Relaxed crystal structures

Rh17S15 (Pm-3m), relaxed in r2SCAN:
{"group": "Pm-3m", "cell": {"a": 9.944}, "sites": [["Rh", "1a", 0, 0, 0], ["Rh", "3c", 0, 0.5, 0.5], ["Rh", "6f", 0.2602, 0.5, 0.5], ["Rh", "24m", 0.1432, 0.1432, 0.3573], ["S", "6e", 0.237, 0, 0], ["S", "12i", 0, 0.3302, 0.3302], ["S", "12j", 0.5, 0.2704, 0.2704]]}

Rh4In3Ga (P4/mmm), relaxed in r2SCAN:
{"group": "P4/mmm", "cell": {"a": 3.071, "c": 13.34}, "sites": [["Rh", "2g", 0, 0, 0.1311], ["Rh", "2g", 0, 0, 0.3913], ["In", "1c", 0.5, 0.5, 0], ["In", "2h", 0.5, 0.5, 0.2584], ["Ga", "1d", 0.5, 0.5, 0.5]]}

Y2Rh2Zn (Immm), relaxed in r2SCAN:
{"group": "Immm", "cell": {"a": 4.106, "b": 5.864, "c": 8.218}, "sites": [["Y", "4i", 0, 0, 0.2978], ["Rh", "4g", 0, 0.2625, 0], ["Zn", "2b", 0, 0.5, 0.5]]}

Li3Rh2Bi2 (R-3m), relaxed in r2SCAN:
{"group": "R-3m", "cell": {"a": 4.555, "c": 20.532}, "sites": [["Li", "3a", 0, 0, 0], ["Li", "6c", 0, 0, 0.1426], ["Rh", "6c", 0, 0, 0.2832], ["Bi", "6c", 0, 0, 0.4151]]}

Li3Rh2Bi2 (R3m), relaxed in r2SCAN:
{"group": "R3m", "cell": {"a": 4.497, "c": 21.396}, "sites": [["Bi", "3a", 0, 0, 0], ["Bi", "3a", 0, 0, 0.5145], ["Rh", "3a", 0, 0, 0.1268], ["Rh", "3a", 0, 0, 0.6411], ["Li", "3a", 0, 0, 0.2519], ["Li", "3a", 0, 0, 0.7769], ["Li", "3a", 0, 0, 0.3845]]}

Rh2Ge (Pnma), relaxed in r2SCAN:
{"group": "Pnma", "cell": {"a": 5.496, "b": 4.009, "c": 7.574}, "sites": [["Rh", "4c", 0.0301, 0.25, 0.2034], ["Rh", "4c", 0.1617, 0.25, 0.5695], ["Ge", "4c", 0.2151, 0.25, 0.8951]]}

Rh2Ge (Pnma), relaxed in OFR2:
{"group": "Pnma", "cell": {"a": 5.455, "b": 3.999, "c": 7.566}, "sites": [["Rh", "4c", 0.0304, 0.25, 0.2044], ["Rh", "4c", 0.1616, 0.25, 0.5696], ["Ge", "4c", 0.2128, 0.25, 0.8956]]}

NiRhGe (Pnma), relaxed in r2SCAN:
{"group": "Pnma", "cell": {"a": 5.718, "b": 3.742, "c": 7.175}, "sites": [["Ni", "4c", 0.1449, 0.25, 0.0576], ["Rh", "4c", 0.0405, 0.25, 0.683], ["Ge", "4c", 0.2457, 0.25, 0.375]]}
